Relaxed crystal structures

Rb2V3O8 (P4bm), relaxed in r2SCAN:
{"group": "P4bm", "cell": {"a": 8.884, "c": 5.615}, "sites": [["Rb", "4c", 0.1693, 0.6693, 0], ["V", "2a", 0, 0, 0.4666], ["V", "4c", 0.3662, 0.8662, 0.4744], ["O", "2a", 0, 0, 0.7512], ["O", "2b", 0.5, 0, 0.3594], ["O", "4c", 0.3698, 0.8698, 0.7649], ["O", "8d", 0.0846, 0.1925, 0.3662]]}

Mn3V2O8 (Cmce), relaxed in r2SCAN:
{"group": "Cmce", "cell": {"a": 6.129, "b": 11.763, "c": 8.394}, "sites": [["Mn", "4a", 0, 0, 0], ["Mn", "8e", 0.25, 0.1376, 0.25], ["V", "8f", 0, 0.1213, 0.6183], ["O", "8f", 0, 0.0022, 0.7505], ["O", "8f", 0, 0.2468, 0.7249], ["O", "16g", 0.2275, 0.1171, 0.4999]]}
